Relaxed crystal structures

Na2H2SeS (Pmc21), relaxed in r2SCAN:
{"group": "Pmc2_1", "cell": {"a": 7.398, "b": 4.289, "c": 8.917}, "sites": [["Na", "4c", 0.2556, 0.0055, 0], ["H", "2a", 0, 0.3746, 0.2538], ["H", "2b", 0.5, 0.4925, 0.336], ["Se", "2a", 0, 0.0325, 0.2498], ["S", "2b", 0.5, 0.4948, 0.487]]}

NaLiSe (Pnma), relaxed in PBE:
{"group": "Pnma", "cell": {"a": 7.205, "b": 4.266, "c": 7.781}, "sites": [["Na", "4c", 0.0156, 0.25, 0.6818], ["Li", "4c", 0.142, 0.25, 0.0703], ["Se", "4c", 0.7784, 0.25, 0.1085]]}

NaLiTe (P63mc), relaxed in r2SCAN:
{"group": "P6_3mc", "cell": {"a": 4.731, "c": 7.468}, "sites": [["Na", "2a", 0, 0, 0.01], ["Li", "2b", "1/3", "2/3", 0.7063], ["Te", "2b", "1/3", "2/3", 0.2913]]}

KNaTe (P63mc), relaxed in r2SCAN:
{"group": "P6_3mc", "cell": {"a": 5.302, "c": 8.196}, "sites": [["K", "2a", 0, 0, 0.01], ["Na", "2b", "1/3", "2/3", 0.7144], ["Te", "2b", "1/3", "2/3", 0.2865]]}

KNa2HSe2 (P63mc), relaxed in r2SCAN:
{"group": "P6_3mc", "cell": {"a": 4.873, "c": 15.254}, "sites": [["K", "2a", 0, 0, 0.26], ["Na", "2b", "1/3", "2/3", 0.5652], ["Na", "2b", "1/3", "2/3", 0.9209], ["H", "2b", "1/3", "2/3", 0.2254], ["Se", "2b", "1/3", "2/3", 0.125], ["Se", "2b", "1/3", "2/3", 0.3772]]}

KNa2HS2 (P63mc), relaxed in r2SCAN:
{"group": "P6_3mc", "cell": {"a": 4.69, "c": 14.66}, "sites": [["K", "2a", 0, 0, 0.26], ["Na", "2b", "1/3", "2/3", 0.5621], ["Na", "2b", "1/3", "2/3", 0.9192], ["H", "2b", "1/3", "2/3", 0.2172], ["S", "2b", "1/3", "2/3", 0.1226], ["S", "2b", "1/3", "2/3", 0.3756]]}

Na3HSe2 (R3c), relaxed in r2SCAN:
{"group": "R3c", "cell": {"a": 7.794, "c": 16.225}, "sites": [["Na", "18b", 0.2986, 0.023, 0.254], ["H", "6a", 0, 0, 0.031], ["Se", "6a", 0, 0, 0.1232], ["Se", "6a", 0, 0, 0.3644]]}

Na2LiHSe2 (R3m), relaxed in PBE:
{"group": "R3m", "cell": {"a": 4.424, "c": 22.079}, "sites": [["Na", "3a", 0, 0, 0.426], ["Na", "3a", 0, 0, 0.6204], ["Li", "3a", 0, 0, 0.8639], ["H", "3a", 0, 0, 0.0889], ["Se", "3a", 0, 0, 0.0195], ["Se", "3a", 0, 0, 0.1934]]}

CsNa2HSe2 (I4mm), relaxed in PBE:
{"group": "I4mm", "cell": {"a": 4.965, "c": 13.717}, "sites": [["Cs", "2a", 0, 0, 0.008], ["Na", "4b", 0, 0.5, 0.2517], ["H", "2a", 0, 0, 0.4831], ["Se", "2a", 0, 0, 0.3683], ["Se", "2a", 0, 0, 0.6431]]}

RbNa2HSe2 (I4mm), relaxed in PBE:
{"group": "I4mm", "cell": {"a": 4.859, "c": 13.743}, "sites": [["Rb", "2a", 0, 0, 0.004], ["Na", "4b", 0, 0.5, 0.2469], ["H", "2a", 0, 0, 0.4824], ["Se", "2a", 0, 0, 0.3659], ["Se", "2a", 0, 0, 0.6333]]}

CsNa2HSe2 (I4mm), relaxed in r2SCAN:
{"group": "I4mm", "cell": {"a": 4.905, "c": 13.618}, "sites": [["Cs", "2a", 0, 0, 0.008], ["Na", "4b", 0, 0.5, 0.252], ["H", "2a", 0, 0, 0.4827], ["Se", "2a", 0, 0, 0.3685], ["Se", "2a", 0, 0, 0.6435]]}

NaHSe (R3m), relaxed in PBE:
{"group": "R3m", "cell": {"a": 4.705, "c": 9.424}, "sites": [["Na", "3a", 0, 0, 0.52], ["H", "3a", 0, 0, 0.1655], ["Se", "3a", 0, 0, 0.0078]]}
